Relaxed structures from a DFT study of these cases:
- MoO2Cl2 adsorbed on a full inhibitor layer of CF3COOH (bound by CF3COOH → C2OF3* + O* + ½ H2; 3.9 per nm²) on bare Mo(110)
- the reaction MoO2Cl2 → MoOCl2* + O* at a full inhibitor layer of CF3COOH (bound by CF3COOH → C2OF3* + O* + ½ H2; 3.9 per nm²) on bare Mo(110)
- the reaction MoO2Cl2 → MoO2Cl* + Cl* at a full inhibitor layer of CF3COOH (bound by CF3COOH → C2OF3* + O* + ½ H2; 3.9 per nm²) on bare Mo(110)
- the reaction [O]* + MoO2Cl2 → Cl* + [O]MoO2Cl* at a full inhibitor layer of CF3COOH (bound by CF3COOH → C2OF3* + O* + ½ H2; 3.9 per nm²) on bare Mo(110)
- MoO2Cl2 adsorbed on a full inhibitor layer of CF3COOH (bound by CF3COOH → C2OF3* + O* + ½ H2; 3.9 per nm²), less one molecule per cell, on bare Mo(110)
- the reaction MoO2Cl2 → MoO2Cl* + Cl* at a full inhibitor layer of CF3COOH (bound by CF3COOH → C2OF3* + O* + ½ H2; 3.9 per nm²), less one molecule per cell, on bare Mo(110)

They can include metastable forms and reference structures, such as a clean host or a free molecule. Learned potentials proposed many of the starting structures, and made any amorphous part.

A slab (C12F18Mo88O12), relaxed in r2SCAN+rVV10 with the first 44 atoms held:
130
Lattice="12.9631 0 0 -6.1003 11.8623 0 0 0 25" pbc="T T F"
Mo 6.482 0 6
Mo 9.15 0.539 6
Mo 11.819 1.078 6
Mo 1.525 1.618 6
Mo 4.194 2.157 6
Mo 6.863 2.696 6
Mo 9.532 3.235 6
Mo -0.762 3.774 6
Mo 1.906 4.314 6
Mo 4.575 4.853 6
Mo 7.244 5.392 6
Mo -3.05 5.931 6
Mo -0.381 6.47 6
Mo 2.288 7.01 6
Mo 4.957 7.549 6
Mo 7.625 8.088 6
Mo -2.669 8.627 6
Mo 0 9.166 6
Mo 2.669 9.706 6
Mo 5.338 10.245 6
Mo -4.957 10.784 6
Mo -2.288 11.323 6
Mo 0 0 8.223
Mo 2.669 0.539 8.223
Mo 5.338 1.078 8.223
Mo 8.007 1.618 8.223
Mo 10.676 2.157 8.223
Mo 0.381 2.696 8.223
Mo 3.05 3.235 8.223
Mo 5.719 3.774 8.223
Mo 8.388 4.314 8.223
Mo -1.906 4.853 8.223
Mo 0.763 5.392 8.223
Mo 3.431 5.931 8.223
Mo 6.1 6.47 8.223
Mo 8.769 7.01 8.223
Mo -1.525 7.549 8.223
Mo 1.144 8.088 8.223
Mo 3.813 8.627 8.223
Mo 6.482 9.166 8.223
Mo -3.813 9.706 8.223
Mo -1.144 10.245 8.223
Mo 1.525 10.784 8.223
Mo 4.194 11.323 8.223
Mo 6.489 0.013 10.405
Mo 4.178 2.129 10.401
Mo 9.533 3.257 10.432
Mo -0.724 3.756 10.445
Mo 4.974 7.539 10.433
Mo 2.685 9.708 10.409
Mo -4.956 10.76 10.409
Mo 9.155 0.56 10.481
Mo 11.819 1.097 10.488
Mo 1.531 1.596 10.46
Mo 6.855 2.71 10.477
Mo 1.903 4.303 10.456
Mo 4.564 4.855 10.509
Mo 7.244 5.375 10.461
Mo -3.052 5.931 10.492
Mo -0.386 6.444 10.479
Mo 2.305 7.015 10.491
Mo 7.616 8.11 10.458
Mo -2.663 8.593 10.452
Mo 0.009 9.155 10.471
Mo 5.347 10.276 10.493
Mo -2.279 11.3 10.468
Mo -1.085 10.249 12.544
Mo 2.567 0.556 12.638
Mo 7.884 1.639 12.618
Mo 5.73 3.788 12.589
Mo 8.776 6.965 12.613
Mo 1.128 8.088 12.553
Mo 1.59 10.787 12.645
Mo 4.156 11.329 12.619
Mo 5.269 1.134 12.666
Mo 10.547 2.191 12.673
Mo 0.279 2.703 12.7
Mo 3.012 3.219 12.651
Mo 8.383 4.341 12.729
Mo -1.95 4.724 12.709
Mo 0.765 5.409 12.724
Mo 3.406 5.98 12.689
Mo 6.132 6.554 12.679
Mo 3.849 8.729 12.682
Mo 6.501 9.125 12.684
Mo -3.763 9.703 12.66
Mo -1.54 7.611 12.808
Mo -5.997 11.852 12.751
O 6.761 4.942 13.806
O 0.07 7.028 13.846
O -2.161 9.19 13.849
O 3.741 1.673 13.853
O -0.363 4.231 13.884
O 3.023 10.113 13.905
O -0.118 11.347 14.1
C 6.948 0.473 14.163
O 10.728 0.808 14.176
C 12.066 1.256 14.176
C 9.737 5.564 14.207
O 4.572 7.037 14.156
C 5.354 8.182 14.246
O 7.567 10.278 14.184
C -4.286 11.126 14.237
C 2.983 4.432 14.342
O -2.937 6.926 14.255
O 2.18 5.492 14.38
F 4.954 3.639 15.371
C 7.329 0.66 15.626
C -0.626 1.765 15.575
F 8.779 3.9 15.56
C 3.739 4.183 15.646
C 9.278 5.157 15.59
F -2.403 11.423 15.632
F 8.436 1.41 15.712
F 0.608 2.298 15.657
C 5.409 8.637 15.709
C -3.695 11.074 15.652
F 5.464 9.975 15.783
F 11.45 2.712 15.931
F 8.315 5.966 16.055
F -3.786 9.832 16.144
F 1.47 11.353 16.225
F 6.347 1.276 16.296
F 6.491 8.14 16.322
F 3.076 3.312 16.408
F 3.945 5.29 16.354
F 4.327 8.237 16.382
F 1.778 0.03 16.498
F 12.237 0.786 16.479
F 10.283 5.18 16.467

A slab (C12Cl2F18Mo89O14, net moment 1 μB), relaxed in r2SCAN+rVV10 with the first 44 atoms held:
135
Lattice="12.9631 0 0 -6.1003 11.8623 0 0 0 25" pbc="T T F"
Mo 6.482 0 6
Mo 9.15 0.539 6
Mo 11.819 1.078 6
Mo 1.525 1.618 6
Mo 4.194 2.157 6
Mo 6.863 2.696 6
Mo 9.532 3.235 6
Mo -0.762 3.774 6
Mo 1.906 4.314 6
Mo 4.575 4.853 6
Mo 7.244 5.392 6
Mo -3.05 5.931 6
Mo -0.381 6.47 6
Mo 2.288 7.01 6
Mo 4.957 7.549 6
Mo 7.625 8.088 6
Mo -2.669 8.627 6
Mo 0 9.166 6
Mo 2.669 9.706 6
Mo 5.338 10.245 6
Mo -4.957 10.784 6
Mo -2.288 11.323 6
Mo 0 0 8.223
Mo 2.669 0.539 8.223
Mo 5.338 1.078 8.223
Mo 8.007 1.618 8.223
Mo 10.676 2.157 8.223
Mo 0.381 2.696 8.223
Mo 3.05 3.235 8.223
Mo 5.719 3.774 8.223
Mo 8.388 4.314 8.223
Mo -1.906 4.853 8.223
Mo 0.763 5.392 8.223
Mo 3.431 5.931 8.223
Mo 6.1 6.47 8.223
Mo 8.769 7.01 8.223
Mo -1.525 7.549 8.223
Mo 1.144 8.088 8.223
Mo 3.813 8.627 8.223
Mo 6.482 9.166 8.223
Mo -3.813 9.706 8.223
Mo -1.144 10.245 8.223
Mo 1.525 10.784 8.223
Mo 4.194 11.323 8.223
Mo 6.476 0.007 10.446
Mo 4.174 2.139 10.391
Mo 9.532 3.254 10.423
Mo -0.729 3.753 10.434
Mo 1.902 4.313 10.433
Mo 4.968 7.536 10.43
Mo 2.693 9.687 10.423
Mo -4.948 10.756 10.409
Mo 9.149 0.562 10.475
Mo 11.822 1.096 10.474
Mo 1.531 1.598 10.457
Mo 6.848 2.699 10.483
Mo 4.559 4.854 10.5
Mo 7.233 5.366 10.453
Mo 9.904 5.922 10.478
Mo -0.395 6.444 10.478
Mo 2.314 7.011 10.458
Mo 7.626 8.102 10.456
Mo -2.652 8.601 10.477
Mo 0.016 9.153 10.494
Mo 5.36 10.27 10.483
Mo -2.278 11.307 10.486
Mo 2.559 0.552 12.624
Mo 7.88 1.627 12.607
Mo 10.547 2.18 12.647
Mo 2.984 3.253 12.641
Mo 5.708 3.808 12.6
Mo 8.765 6.94 12.612
Mo 1.092 8.08 12.577
Mo 4.202 11.351 12.608
Mo 5.261 1.18 12.691
Mo 0.263 2.702 12.69
Mo 8.372 4.327 12.716
Mo -1.955 4.719 12.695
Mo 0.749 5.388 12.666
Mo 3.375 6.026 12.713
Mo 6.103 6.554 12.656
Mo 3.867 8.729 12.698
Mo 6.504 9.115 12.67
Mo -3.725 9.692 12.692
Mo -1.053 10.254 12.704
Mo 1.691 10.777 12.702
Mo -5.982 11.855 12.746
Mo -1.643 7.54 12.797
O 3.66 1.736 13.82
O 6.773 4.961 13.794
O 0.583 9.515 13.808
O -0.365 4.24 13.876
O -2.165 9.123 13.901
O 3.186 10.171 13.928
O 0.039 6.945 13.966
C 6.826 0.285 14.128
O 10.757 0.829 14.164
C 12.093 1.281 14.173
C 9.72 5.51 14.209
O 4.528 7.078 14.202
O 7.552 10.254 14.168
C -4.319 11.127 14.246
O -0.598 11.689 14.185
C 2.971 4.447 14.346
O -3.013 6.884 14.285
C 5.464 8.087 14.261
O 2.122 5.513 14.42
F 4.985 3.681 15.276
C 7.282 0.584 15.538
F 8.491 1.19 15.494
F 8.811 3.775 15.509
C -0.628 1.78 15.584
C 3.754 4.162 15.619
C 9.273 5.048 15.581
F 0.639 2.211 15.724
C 5.742 8.478 15.729
C -3.824 11.1 15.7
Mo 0.897 6.878 15.802
F -2.719 11.823 15.85
F 11.511 2.802 15.886
F 5.463 9.777 15.918
F 7.034 8.284 16.023
F 8.29 5.809 16.074
O 2.159 7.9 16.121
F -3.56 9.838 16.072
F 6.436 1.404 16.177
F 1.305 11.336 16.268
F 3.167 3.223 16.356
F 3.947 5.241 16.377
F 12.092 0.829 16.486
F 10.278 5.073 16.459
F -4.751 11.564 16.54
F 5.014 7.768 16.584
Cl -0.867 7.985 16.676
Cl 0.78 5.143 17.235

A slab (C12Cl2F18Mo89O14), relaxed in r2SCAN+rVV10 with the first 44 atoms held:
135
Lattice="12.9631 0 0 -6.1003 11.8623 0 0 0 25" pbc="T T F"
Mo 6.482 0 6
Mo 9.15 0.539 6
Mo 11.819 1.078 6
Mo 1.525 1.618 6
Mo 4.194 2.157 6
Mo 6.863 2.696 6
Mo 9.532 3.235 6
Mo -0.762 3.774 6
Mo 1.906 4.314 6
Mo 4.575 4.853 6
Mo 7.244 5.392 6
Mo -3.05 5.931 6
Mo -0.381 6.47 6
Mo 2.288 7.01 6
Mo 4.957 7.549 6
Mo 7.625 8.088 6
Mo -2.669 8.627 6
Mo 0 9.166 6
Mo 2.669 9.706 6
Mo 5.338 10.245 6
Mo -4.957 10.784 6
Mo -2.288 11.323 6
Mo 0 0 8.223
Mo 2.669 0.539 8.223
Mo 5.338 1.078 8.223
Mo 8.007 1.618 8.223
Mo 10.676 2.157 8.223
Mo 0.381 2.696 8.223
Mo 3.05 3.235 8.223
Mo 5.719 3.774 8.223
Mo 8.388 4.314 8.223
Mo -1.906 4.853 8.223
Mo 0.763 5.392 8.223
Mo 3.431 5.931 8.223
Mo 6.1 6.47 8.223
Mo 8.769 7.01 8.223
Mo -1.525 7.549 8.223
Mo 1.144 8.088 8.223
Mo 3.813 8.627 8.223
Mo 6.482 9.166 8.223
Mo -3.813 9.706 8.223
Mo -1.144 10.245 8.223
Mo 1.525 10.784 8.223
Mo 4.194 11.323 8.223
Mo 11.796 1.108 10.426
Mo 4.167 2.132 10.378
Mo 9.516 3.257 10.434
Mo 1.896 4.311 10.432
Mo 4.971 7.536 10.446
Mo -2.639 8.615 10.439
Mo 2.687 9.686 10.428
Mo -4.957 10.747 10.42
Mo 6.493 0 10.456
Mo 9.128 0.541 10.474
Mo 1.51 1.59 10.455
Mo 6.846 2.694 10.478
Mo -0.748 3.776 10.459
Mo 4.553 4.853 10.5
Mo 7.238 5.38 10.461
Mo 9.91 5.92 10.462
Mo -0.384 6.459 10.461
Mo 2.303 7.012 10.482
Mo 7.641 8.112 10.473
Mo 0.032 9.172 10.521
Mo 5.364 10.258 10.473
Mo -2.275 11.312 10.492
Mo 8.809 6.931 12.546
Mo 2.564 0.509 12.594
Mo 7.906 1.601 12.606
Mo 10.591 2.134 12.596
Mo 2.996 3.217 12.639
Mo 5.687 3.772 12.574
Mo 1.106 8.071 12.644
Mo 4.255 11.336 12.562
Mo 5.251 1.156 12.676
Mo 0.261 2.693 12.687
Mo 8.325 4.332 12.747
Mo -1.998 4.76 12.683
Mo 0.792 5.373 12.686
Mo 3.377 5.976 12.696
Mo 6.14 6.532 12.677
Mo -1.577 7.566 12.697
Mo 3.87 8.689 12.68
Mo 6.569 9.072 12.727
Mo -3.728 9.7 12.705
Mo -1.117 10.274 12.658
Mo 0.096 0.03 12.779
Mo 1.701 10.72 12.776
O 3.646 1.678 13.812
O -0.374 4.23 13.824
O 6.695 4.896 13.818
O -2.157 9.073 13.884
O 3.307 10.23 13.897
O 0.018 6.871 13.98
C 6.818 0.289 14.101
O 10.844 0.784 14.148
O -2.618 6.36 14.149
O 4.6 6.986 14.148
C 12.112 1.389 14.201
C 9.377 5.384 14.25
C 5.333 8.17 14.239
O -0.583 11.664 14.207
C 2.96 4.409 14.345
O 7.894 9.595 14.297
C -4.786 10.963 14.3
O 2.135 5.462 14.38
Cl 0.952 9.338 14.748
F 8.377 1.691 15.074
C 7.332 0.833 15.412
F 4.889 3.588 15.416
C -0.726 1.935 15.614
C 3.7 4.191 15.66
C 8.954 5.274 15.715
C 5.271 8.676 15.677
F 5.555 9.985 15.723
C -4.19 11.293 15.67
F 2.071 0.744 15.831
F 0.4 2.624 15.794
F -2.981 10.719 15.84
F 11.194 2.753 15.88
F 8.226 4.176 15.931
F 8.208 6.348 16.035
Mo 0.116 6.818 15.998
F 6.437 1.546 16.081
F 4.042 8.504 16.181
F 1.748 11.794 16.238
F 3.948 5.322 16.319
O -0.234 5.245 16.434
F 12.197 0.948 16.516
F 2.995 3.388 16.459
F 10 5.243 16.54
F 6.135 8.031 16.467
O 1.582 7.149 16.732
F -4.972 10.836 16.652
Cl -1.45 8.102 16.959

A slab (C12ClF18Mo88O11), relaxed in r2SCAN+rVV10 with the first 44 atoms held:
130
Lattice="12.9631 0 0 -6.1003 11.8623 0 0 0 25" pbc="T T F"
Mo 6.482 0 6
Mo 9.15 0.539 6
Mo 11.819 1.078 6
Mo 1.525 1.618 6
Mo 4.194 2.157 6
Mo 6.863 2.696 6
Mo 9.532 3.235 6
Mo -0.762 3.774 6
Mo 1.906 4.314 6
Mo 4.575 4.853 6
Mo 7.244 5.392 6
Mo -3.05 5.931 6
Mo -0.381 6.47 6
Mo 2.288 7.01 6
Mo 4.957 7.549 6
Mo 7.625 8.088 6
Mo -2.669 8.627 6
Mo 0 9.166 6
Mo 2.669 9.706 6
Mo 5.338 10.245 6
Mo -4.957 10.784 6
Mo -2.288 11.323 6
Mo 0 0 8.223
Mo 2.669 0.539 8.223
Mo 5.338 1.078 8.223
Mo 8.007 1.618 8.223
Mo 10.676 2.157 8.223
Mo 0.381 2.696 8.223
Mo 3.05 3.235 8.223
Mo 5.719 3.774 8.223
Mo 8.388 4.314 8.223
Mo -1.906 4.853 8.223
Mo 0.763 5.392 8.223
Mo 3.431 5.931 8.223
Mo 6.1 6.47 8.223
Mo 8.769 7.01 8.223
Mo -1.525 7.549 8.223
Mo 1.144 8.088 8.223
Mo 3.813 8.627 8.223
Mo 6.482 9.166 8.223
Mo -3.813 9.706 8.223
Mo -1.144 10.245 8.223
Mo 1.525 10.784 8.223
Mo 4.194 11.323 8.223
Mo 11.797 1.105 10.431
Mo 4.175 2.136 10.384
Mo 9.52 3.247 10.444
Mo -0.394 6.448 10.414
Mo 2.319 7.014 10.438
Mo 2.685 9.673 10.431
Mo -4.965 10.761 10.443
Mo 9.119 0.525 10.479
Mo 1.512 1.607 10.477
Mo 6.857 2.686 10.49
Mo -0.757 3.775 10.451
Mo 1.898 4.326 10.455
Mo 4.57 4.85 10.5
Mo 7.251 5.379 10.474
Mo 9.904 5.924 10.465
Mo 4.981 7.532 10.451
Mo 7.636 8.116 10.473
Mo -2.638 8.61 10.454
Mo 0.029 9.186 10.478
Mo 5.35 10.257 10.484
Mo -2.277 11.328 10.491
Mo 0.394 11.86 10.457
Mo 2.594 0.516 12.592
Mo 7.928 1.57 12.622
Mo 10.602 2.122 12.581
Mo 5.722 3.769 12.577
Mo 0.802 5.434 12.615
Mo 8.776 6.967 12.552
Mo -1.531 7.604 12.643
Mo 1.053 8.012 12.557
Mo -1.132 10.291 12.643
Mo 4.234 11.324 12.565
Mo 5.264 1.148 12.7
Mo 0.267 2.726 12.715
Mo 3.04 3.234 12.662
Mo 8.382 4.326 12.746
Mo -1.925 4.799 12.673
Mo 3.389 5.979 12.68
Mo 6.154 6.519 12.697
Mo 3.871 8.684 12.702
Mo 6.572 9.054 12.742
Mo -3.769 9.752 12.707
Mo 0.064 0.057 12.79
Mo 1.689 10.669 12.785
O 3.661 1.695 13.838
O -0.326 4.344 13.835
O 6.746 4.872 13.829
O -2.186 9.065 13.836
O 3.276 10.211 13.925
C 6.822 0.222 14.118
O 11.104 0.678 14.112
O -2.557 6.42 14.07
C -0.792 1.572 14.221
C 9.46 5.425 14.217
O 4.609 6.974 14.157
O -0.588 11.621 14.219
C 2.848 4.48 14.342
O 2.089 5.576 14.347
C 5.33 8.168 14.252
O 7.89 9.591 14.323
C -4.865 10.969 14.31
Cl 0.881 9.016 14.709
F 8.438 1.54 15.125
C 7.325 0.762 15.432
F 4.792 3.717 15.454
C -0.793 2.039 15.674
C 3.566 4.249 15.676
C 9.119 5.3 15.697
C 5.308 8.651 15.698
F 5.536 9.971 15.746
C -4.263 11.356 15.661
F 1.92 0.822 15.791
F -3.02 10.859 15.815
F 11.036 2.744 15.897
F 8.478 4.152 15.942
F 0.241 2.821 15.967
F 6.456 1.554 16.052
F 8.316 6.316 16.06
F 4.117 8.419 16.263
F 1.634 11.699 16.291
F 2.884 3.386 16.431
F 3.733 5.373 16.372
F 6.239 8.037 16.436
F 12.162 1.005 16.519
F 10.21 5.348 16.464
F -4.999 10.879 16.668

A slab (C10Cl2F15Mo89O12), relaxed in r2SCAN+rVV10 with the first 44 atoms held:
128
Lattice="12.9631 0 0 -6.1003 11.8623 0 0 0 25" pbc="T T F"
Mo 6.482 0 6
Mo 9.15 0.539 6
Mo 11.819 1.078 6
Mo 1.525 1.618 6
Mo 4.194 2.157 6
Mo 6.863 2.696 6
Mo 9.532 3.235 6
Mo -0.762 3.774 6
Mo 1.906 4.314 6
Mo 4.575 4.853 6
Mo 7.244 5.392 6
Mo -3.05 5.931 6
Mo -0.381 6.47 6
Mo 2.288 7.01 6
Mo 4.957 7.549 6
Mo 7.625 8.088 6
Mo -2.669 8.627 6
Mo 0 9.166 6
Mo 2.669 9.706 6
Mo 5.338 10.245 6
Mo -4.957 10.784 6
Mo -2.288 11.323 6
Mo 0 0 8.223
Mo 2.669 0.539 8.223
Mo 5.338 1.078 8.223
Mo 8.007 1.618 8.223
Mo 10.676 2.157 8.223
Mo 0.381 2.696 8.223
Mo 3.05 3.235 8.223
Mo 5.719 3.774 8.223
Mo 8.388 4.314 8.223
Mo -1.906 4.853 8.223
Mo 0.763 5.392 8.223
Mo 3.431 5.931 8.223
Mo 6.1 6.47 8.223
Mo 8.769 7.01 8.223
Mo -1.525 7.549 8.223
Mo 1.144 8.088 8.223
Mo 3.813 8.627 8.223
Mo 6.482 9.166 8.223
Mo -3.813 9.706 8.223
Mo -1.144 10.245 8.223
Mo 1.525 10.784 8.223
Mo 4.194 11.323 8.223
Mo 6.469 0.037 10.436
Mo 9.545 3.259 10.425
Mo -0.716 3.747 10.441
Mo 1.908 4.317 10.45
Mo 7.608 8.1 10.445
Mo -2.667 8.589 10.403
Mo 2.653 9.725 10.377
Mo -4.935 10.747 10.415
Mo 9.155 0.565 10.485
Mo 11.821 1.077 10.491
Mo 1.526 1.593 10.452
Mo 4.163 2.172 10.466
Mo 6.875 2.708 10.459
Mo 4.589 4.876 10.501
Mo 7.254 5.387 10.476
Mo -3.043 5.932 10.489
Mo -0.388 6.44 10.494
Mo 2.312 7.052 10.479
Mo 4.964 7.546 10.461
Mo 0.01 9.169 10.47
Mo 5.348 10.266 10.486
Mo -2.267 11.314 10.472
Mo 2.557 0.548 12.646
Mo 7.893 1.674 12.623
Mo 5.764 3.828 12.632
Mo 8.84 7.024 12.62
Mo 1.2 8.096 12.603
Mo 6.467 9.133 12.62
Mo -3.795 9.717 12.58
Mo -1.183 10.179 12.564
Mo 1.58 10.818 12.632
Mo 4.162 11.349 12.619
Mo 0.076 0.023 12.737
Mo 5.303 1.159 12.681
Mo 10.554 2.239 12.672
Mo 0.315 2.715 12.686
Mo 3.016 3.202 12.661
Mo 8.38 4.368 12.727
Mo -1.935 4.698 12.735
Mo 0.848 5.443 12.698
Mo 6.159 6.616 12.745
Mo -1.494 7.662 12.713
Mo 3.823 8.766 12.656
Mo 3.425 5.881 12.767
O 3.718 1.687 13.827
O 6.844 4.983 13.842
O 0.044 6.982 13.811
O -0.292 4.261 13.853
O 4.206 4.303 13.944
O 2.222 9.317 13.855
O -0.135 11.341 14.023
O 7.622 10.215 14.083
C 6.965 0.456 14.158
O 10.656 0.814 14.165
C 12.017 1.195 14.194
C 9.833 5.647 14.208
O -2.807 7.014 14.227
C 5.085 8.089 14.238
C -4.279 11.124 14.215
O 4.766 6.712 14.309
Mo 3.263 5.151 15.519
C 7.244 0.677 15.63
C -0.67 1.61 15.621
F 8.914 3.999 15.608
C 9.408 5.255 15.603
C 5.473 8.614 15.61
F 5.394 9.956 15.628
C -3.758 10.989 15.639
F 8.262 1.541 15.762
F 0.626 1.901 15.791
O 2.217 3.89 15.757
F -3.28 9.728 15.806
F -2.757 11.832 15.886
F 11.567 2.688 15.979
F 6.729 8.27 15.958
F 8.464 6.069 16.096
Cl 2.071 6.937 16.145
F 6.173 1.193 16.254
F 1.477 11.405 16.256
F -2.516 5.287 16.447
F 11.971 0.633 16.478
F 4.672 8.155 16.579
F -4.71 11.17 16.553
Cl 5.087 4.822 16.807

A slab (C10Cl2F15Mo89O12), relaxed in r2SCAN+rVV10 with the first 44 atoms held:
128
Lattice="12.9631 0 0 -6.1003 11.8623 0 0 0 25" pbc="T T F"
Mo 6.482 0 6
Mo 9.15 0.539 6
Mo 11.819 1.078 6
Mo 1.525 1.618 6
Mo 4.194 2.157 6
Mo 6.863 2.696 6
Mo 9.532 3.235 6
Mo -0.762 3.774 6
Mo 1.906 4.314 6
Mo 4.575 4.853 6
Mo 7.244 5.392 6
Mo -3.05 5.931 6
Mo -0.381 6.47 6
Mo 2.288 7.01 6
Mo 4.957 7.549 6
Mo 7.625 8.088 6
Mo -2.669 8.627 6
Mo 0 9.166 6
Mo 2.669 9.706 6
Mo 5.338 10.245 6
Mo -4.957 10.784 6
Mo -2.288 11.323 6
Mo 0 0 8.223
Mo 2.669 0.539 8.223
Mo 5.338 1.078 8.223
Mo 8.007 1.618 8.223
Mo 10.676 2.157 8.223
Mo 0.381 2.696 8.223
Mo 3.05 3.235 8.223
Mo 5.719 3.774 8.223
Mo 8.388 4.314 8.223
Mo -1.906 4.853 8.223
Mo 0.763 5.392 8.223
Mo 3.431 5.931 8.223
Mo 6.1 6.47 8.223
Mo 8.769 7.01 8.223
Mo -1.525 7.549 8.223
Mo 1.144 8.088 8.223
Mo 3.813 8.627 8.223
Mo 6.482 9.166 8.223
Mo -3.813 9.706 8.223
Mo -1.144 10.245 8.223
Mo 1.525 10.784 8.223
Mo 4.194 11.323 8.223
Mo 6.5 0.019 10.424
Mo 4.186 2.148 10.427
Mo 9.536 3.261 10.428
Mo -0.731 3.758 10.432
Mo 4.956 7.56 10.447
Mo 7.609 8.1 10.444
Mo -2.672 8.596 10.405
Mo 2.685 9.713 10.406
Mo -4.942 10.751 10.418
Mo 9.165 0.565 10.481
Mo 11.825 1.093 10.504
Mo 1.528 1.609 10.497
Mo 6.876 2.71 10.457
Mo 1.902 4.298 10.472
Mo 4.565 4.859 10.505
Mo 7.239 5.376 10.461
Mo 9.903 5.942 10.489
Mo -0.393 6.444 10.493
Mo 2.31 7.042 10.468
Mo 0.015 9.169 10.469
Mo 5.356 10.274 10.491
Mo -2.267 11.31 10.462
Mo -1.177 10.191 12.541
Mo 2.607 0.503 12.634
Mo 5.327 1.17 12.641
Mo 7.914 1.667 12.623
Mo 5.757 3.828 12.631
Mo 8.837 7.037 12.621
Mo 1.186 8.105 12.59
Mo -3.822 9.725 12.588
Mo 1.615 10.802 12.636
Mo 4.181 11.342 12.606
Mo 10.579 2.231 12.68
Mo 3.001 3.215 12.722
Mo 8.366 4.38 12.72
Mo -1.96 4.698 12.704
Mo 0.785 5.494 12.674
Mo 6.197 6.599 12.675
Mo -1.521 7.684 12.712
Mo 3.849 8.684 12.693
Mo 6.431 9.202 12.67
Mo 0.087 0.053 12.782
Mo 0.277 2.718 12.812
Mo 3.4 5.879 12.753
O 3.807 1.62 13.808
O 6.797 5.006 13.838
O 0.023 7.041 13.811
O 2.251 9.281 13.845
O -0.391 4.38 13.879
O 4.23 4.351 13.952
O -0.102 11.347 13.985
C 6.992 0.465 14.148
O 10.699 0.804 14.147
O 4.413 7.229 14.113
O 7.634 10.224 14.113
C 9.812 5.653 14.188
O -2.829 7.021 14.233
C -4.31 11.174 14.238
C 12.055 1.223 14.284
C 5.615 7.968 14.257
O 1.667 2.945 14.374
Mo 2.611 4.359 15.096
F 8.928 3.954 15.544
C 7.278 0.623 15.626
C 9.426 5.212 15.578
C 5.92 8.068 15.741
C -3.814 11.104 15.682
F 8.295 1.48 15.794
C 12.168 1.504 15.779
F -3.087 9.966 15.832
F 3.074 0.266 15.996
F 7.207 8.348 15.956
F 11.403 2.561 16.12
F 8.494 6 16.129
F 0.445 1.748 16.204
Cl 1.495 5.96 16.174
F 1.518 11.319 16.19
F 6.211 1.101 16.282
F 5.182 9.039 16.312
F -2.478 5.211 16.397
F 5.634 6.919 16.374
F 11.71 0.447 16.472
F -4.817 11.046 16.557
Cl 3.956 3.605 16.738

A slab (C10F15Mo88O10), relaxed in r2SCAN+rVV10 with the first 44 atoms held:
123
Lattice="12.9631 0 0 -6.1003 11.8623 0 0 0 25" pbc="T T F"
Mo 6.482 0 6
Mo 9.15 0.539 6
Mo 11.819 1.078 6
Mo 1.525 1.618 6
Mo 4.194 2.157 6
Mo 6.863 2.696 6
Mo 9.532 3.235 6
Mo -0.762 3.774 6
Mo 1.906 4.314 6
Mo 4.575 4.853 6
Mo 7.244 5.392 6
Mo -3.05 5.931 6
Mo -0.381 6.47 6
Mo 2.288 7.01 6
Mo 4.957 7.549 6
Mo 7.625 8.088 6
Mo -2.669 8.627 6
Mo 0 9.166 6
Mo 2.669 9.706 6
Mo 5.338 10.245 6
Mo -4.957 10.784 6
Mo -2.288 11.323 6
Mo 0 0 8.223
Mo 2.669 0.539 8.223
Mo 5.338 1.078 8.223
Mo 8.007 1.618 8.223
Mo 10.676 2.157 8.223
Mo 0.381 2.696 8.223
Mo 3.05 3.235 8.223
Mo 5.719 3.774 8.223
Mo 8.388 4.314 8.223
Mo -1.906 4.853 8.223
Mo 0.763 5.392 8.223
Mo 3.431 5.931 8.223
Mo 6.1 6.47 8.223
Mo 8.769 7.01 8.223
Mo -1.525 7.549 8.223
Mo 1.144 8.088 8.223
Mo 3.813 8.627 8.223
Mo 6.482 9.166 8.223
Mo -3.813 9.706 8.223
Mo -1.144 10.245 8.223
Mo 1.525 10.784 8.223
Mo 4.194 11.323 8.223
Mo 6.486 0.022 10.44
Mo 4.163 2.159 10.441
Mo 9.536 3.267 10.436
Mo -0.724 3.751 10.444
Mo 1.896 4.3 10.414
Mo 4.974 7.566 10.442
Mo -2.663 8.589 10.408
Mo 2.684 9.716 10.416
Mo -4.93 10.753 10.422
Mo 9.161 0.567 10.489
Mo 11.823 1.085 10.492
Mo 1.534 1.6 10.462
Mo 6.861 2.708 10.474
Mo 4.567 4.879 10.479
Mo 7.246 5.373 10.466
Mo -3.053 5.935 10.496
Mo -0.388 6.441 10.497
Mo 2.309 7.036 10.482
Mo 7.609 8.097 10.462
Mo 0.016 9.169 10.478
Mo 5.359 10.275 10.505
Mo -2.263 11.311 10.475
Mo 7.914 1.661 12.624
Mo 3.047 3.259 12.621
Mo 5.735 3.792 12.57
Mo 3.408 5.865 12.569
Mo 8.847 7.026 12.617
Mo 1.167 8.094 12.606
Mo -3.797 9.735 12.582
Mo -1.173 10.187 12.564
Mo 4.191 11.368 12.627
Mo 0.097 0.039 12.73
Mo 2.573 0.593 12.658
Mo 5.304 1.148 12.687
Mo 10.552 2.246 12.684
Mo 0.308 2.734 12.68
Mo 8.369 4.377 12.744
Mo -1.966 4.713 12.743
Mo 0.822 5.448 12.688
Mo 6.162 6.546 12.688
Mo -1.498 7.661 12.726
Mo 3.849 8.73 12.685
Mo 6.451 9.178 12.687
Mo 1.628 10.8 12.655
O 3.752 1.805 13.83
O 6.719 4.94 13.833
O 0.056 6.965 13.833
O -0.309 4.272 13.851
O 2.245 9.256 13.854
O 4.408 7.114 14.019
O -0.106 11.33 14.017
O 7.641 10.307 14.115
C 6.978 0.462 14.158
O 10.751 0.831 14.178
C 12.094 1.282 14.174
C 9.799 5.656 14.225
O -2.82 7.016 14.242
C 5.504 7.982 14.239
C -4.197 11.147 14.215
C 7.271 0.651 15.631
C -0.553 1.733 15.58
F 8.828 4.017 15.591
C 9.341 5.268 15.609
C -3.618 10.985 15.612
F 0.719 2.182 15.659
C 5.7 8.096 15.743
F 8.301 1.499 15.774
F -3.301 9.682 15.815
F -2.496 11.696 15.755
F -1.367 2.722 15.985
F 6.902 8.591 16.041
F 8.392 6.092 16.079
F 1.496 11.357 16.223
F 6.215 1.162 16.28
F 5.58 6.903 16.34
F 4.769 8.911 16.274
F 12.267 0.731 16.455
F -2.611 5.281 16.483
F -4.469 11.339 16.572
